Relaxed crystal structures

FeAlO3 (Pna21), relaxed in r2SCAN:
{"group": "Pna2_1", "cell": {"a": 4.955, "b": 8.553, "c": 9.268}, "sites": [["Al", "4a", 0.1677, 0.1547, 0], ["Al", "4a", 0.8183, 0.1633, 0.303], ["Fe", "4a", 0.1862, 0.1502, 0.5775], ["Fe", "4a", 0.6673, 0.033, 0.7953], ["O", "4a", 0.9869, 0.3211, 0.4146], ["O", "4a", 0.4986, 0.4893, 0.426], ["O", "4a", 0.6631, 1.0047, 0.1964], ["O", "4a", 0.1453, 0.1673, 0.1922], ["O", "4a", 0.8368, 0.1684, 0.6692], ["O", "4a", 0.5006, 0.1749, 0.9405]]}

Fe3AlO6 (Pna21), relaxed in r2SCAN:
{"group": "Pna2_1", "cell": {"a": 5.03, "b": 8.689, "c": 9.379}, "sites": [["Al", "4a", 0.1701, 0.1563, 0], ["Fe", "4a", 0.8047, 0.1586, 0.3045], ["Fe", "4a", 0.1911, 0.1511, 0.5809], ["Fe", "4a", 0.6797, 0.0371, 0.7982], ["O", "4a", 0.9738, 0.3263, 0.4255], ["O", "4a", 0.5086, 0.4946, 0.4339], ["O", "4a", 0.6518, 0.9952, 0.1978], ["O", "4a", 0.1518, 0.159, 0.1897], ["O", "4a", 0.8438, 0.1699, 0.6719], ["O", "4a", 0.5007, 0.1762, 0.942]]}

Fe5Al3O12 (Pc), relaxed in r2SCAN:
{"group": "Pn", "cell": {"a": 9.267, "b": 4.973, "c": 8.692, "beta": 89.88}, "sites": [["Fe", "2a", 0, 0.9177, 0.155], ["Al", "2a", 0.0019, 0.4161, 0.3551], ["Fe", "2a", 0.3043, 0.5571, 0.1588], ["Fe", "2a", 0.3035, 0.0565, 0.3499], ["Al", "2a", 0.5707, 0.938, 0.1648], ["Al", "2a", 0.5713, 0.44, 0.3439], ["Fe", "2a", 0.789, 0.4252, 0.0522], ["Fe", "2a", 0.7894, 0.9216, 0.4568], ["O", "2a", 0.4406, 0.7452, 0.3182], ["O", "2a", 0.44, 0.2433, 0.1886], ["O", "2a", 0.4359, 0.2938, 0.4899], ["O", "2a", 0.4407, 0.7788, 0.013], ["O", "2a", 0.1945, 0.4119, 0.9957], ["O", "2a", 0.1978, 0.9138, 0.5164], ["O", "2a", 0.2011, 0.9141, 0.1641], ["O", "2a", 0.1932, 0.4156, 0.3469], ["O", "2a", 0.6686, 0.6122, 0.184], ["O", "2a", 0.6668, 0.1105, 0.328], ["O", "2a", 0.9378, 0.2657, 0.1841], ["O", "2a", 0.9417, 0.7501, 0.3375]]}

Mn3AlO6 (Pna21), relaxed in r2SCAN:
{"group": "Pna2_1", "cell": {"a": 5.047, "b": 8.741, "c": 9.368}, "sites": [["Al", "4a", 0.1538, 0.1586, 0], ["Mn", "4a", 0.8096, 0.1587, 0.3004], ["Mn", "4a", 0.1801, 0.155, 0.5737], ["Mn", "4a", 0.6679, 0.0327, 0.8023], ["O", "4a", 0.9765, 0.3187, 0.4179], ["O", "4a", 0.5339, 0.5007, 0.4373], ["O", "4a", 0.6501, 0.9947, 0.2036], ["O", "4a", 0.1401, 0.149, 0.189], ["O", "4a", 0.8397, 0.1784, 0.6649], ["O", "4a", 0.484, 0.175, 0.9447]]}

MnAlO3 (Pna21), relaxed in r2SCAN:
{"group": "Pna2_1", "cell": {"a": 4.977, "b": 8.559, "c": 9.289}, "sites": [["Al", "4a", 0.1574, 0.1572, 0], ["Al", "4a", 0.8157, 0.1633, 0.2989], ["Mn", "4a", 0.1733, 0.1556, 0.5742], ["Mn", "4a", 0.6606, 0.0251, 0.8011], ["O", "4a", 0.985, 0.322, 0.4116], ["O", "4a", 0.5094, 0.4888, 0.4288], ["O", "4a", 0.6598, 0.0011, 0.2016], ["O", "4a", 0.1362, 0.1684, 0.1914], ["O", "4a", 0.8283, 0.1751, 0.667], ["O", "4a", 0.4872, 0.1753, 0.9437]]}

Fe3AlO6 (R3m), relaxed in r2SCAN:
{"group": "R3m", "cell": {"a": 5.82, "c": 42.125}, "sites": [["Fe", "9b", 0.5004, 0.4996, 0.6929], ["Fe", "9b", 0.4937, 0.5063, 0.1345], ["Fe", "9b", 0.5049, 0.4951, 0.9087], ["Fe", "3a", 0, 0, 0.0915], ["Fe", "3a", 0, 0, 0.8636], ["Fe", "3a", 0, 0, 0.6482], ["Al", "3a", 0, 0, 0.7333], ["Al", "3a", 0, 0, 0.1745], ["Al", "3a", 0, 0, 0.9531], ["Al", "3a", 0, 0, 0.3005], ["O", "3a", 0, 0, 0.9966], ["O", "9b", 0.4865, 0.5135, 0.9951], ["O", "3a", 0, 0, 0.3801], ["O", "9b", 0.5006, 0.4994, 0.3844], ["O", "3a", 0, 0, 0.7748], ["O", "9b", 0.4981, 0.5019, 0.7767], ["O", "3a", 0, 0, 0.4927], ["O", "9b", 0.493, 0.507, 0.4977], ["O", "3a", 0, 0, 0.218], ["O", "9b", 0.5054, 0.4946, 0.2213], ["O", "3a", 0, 0, 0.6045], ["O", "9b", 0.5093, 0.4907, 0.6086]]}

Fe11Al5O24 (P1), relaxed in r2SCAN:
{"group": "P1", "cell": {"a": 5.015, "b": 8.688, "c": 9.329, "alpha": 89.88, "beta": 90.26, "gamma": 90.02}, "sites": [["Al", "1a", 0.17, 0.156, 0], ["Al", "1a", 0.8335, 0.8437, 0.5024], ["Al", "1a", 0.6715, 0.3436, 0.003], ["Al", "1a", 0.3344, 0.6541, 0.5002], ["Al", "1a", 0.1816, 0.1559, 0.5719], ["Fe", "1a", 0.8067, 0.1583, 0.3073], ["Fe", "1a", 0.1941, 0.8466, 0.7999], ["Fe", "1a", 0.3073, 0.3402, 0.3065], ["Fe", "1a", 0.695, 0.658, 0.8071], ["Fe", "1a", 0.8072, 0.8525, 0.0779], ["Fe", "1a", 0.6893, 0.3452, 0.5848], ["Fe", "1a", 0.3053, 0.6547, 0.0792], ["Fe", "1a", 0.672, 0.0415, 0.7927], ["Fe", "1a", 0.3233, 0.9629, 0.3012], ["Fe", "1a", 0.1813, 0.4592, 0.7961], ["Fe", "1a", 0.8209, 0.5444, 0.2959], ["O", "1a", 0.9915, 0.3099, 0.4381], ["O", "1a", 0.0246, 0.6764, 0.9267], ["O", "1a", 0.4705, 0.1699, 0.431], ["O", "1a", 0.5218, 0.825, 0.926], ["O", "1a", 0.5157, 0.4932, 0.4335], ["O", "1a", 0.4893, 0.5039, 0.9359], ["O", "1a", 0.0177, 0.0065, 0.4432], ["O", "1a", 0.9898, 0.9957, 0.9325], ["O", "1a", 0.6549, 0.9955, 0.2005], ["O", "1a", 0.3416, 0.0103, 0.6926], ["O", "1a", 0.1446, 0.5044, 0.2029], ["O", "1a", 0.8469, 0.4946, 0.6994], ["O", "1a", 0.1527, 0.1582, 0.191], ["O", "1a", 0.8412, 0.8417, 0.6927], ["O", "1a", 0.6577, 0.3409, 0.1949], ["O", "1a", 0.3466, 0.6568, 0.6905], ["O", "1a", 0.859, 0.1707, 0.6722], ["O", "1a", 0.1541, 0.8311, 0.1745], ["O", "1a", 0.3419, 0.3218, 0.669], ["O", "1a", 0.6515, 0.6734, 0.1707], ["O", "1a", 0.5021, 0.1762, 0.9438], ["O", "1a", 0.504, 0.8216, 0.4419], ["O", "1a", 0.002, 0.3252, 0.9441], ["O", "1a", 1.002, 0.6764, 0.4437]]}

Fe3AlO6 (Pna21), relaxed in r2SCAN:
{"group": "Pna2_1", "cell": {"a": 4.97, "b": 8.644, "c": 9.417}, "sites": [["Fe", "4a", 0.1794, 0.1518, 0], ["Al", "4a", 0.8157, 0.1642, 0.308], ["Fe", "4a", 0.1947, 0.1491, 0.579], ["Fe", "4a", 0.676, 0.028, 0.7897], ["O", "4a", 0.9884, 0.3217, 0.4181], ["O", "4a", 0.5069, 0.4823, 0.4244], ["O", "4a", 0.6627, 0.0059, 0.1993], ["O", "4a", 0.146, 0.1705, 0.2007], ["O", "4a", 0.843, 0.1674, 0.6682], ["O", "4a", 0.5247, 0.1674, 0.9354]]}
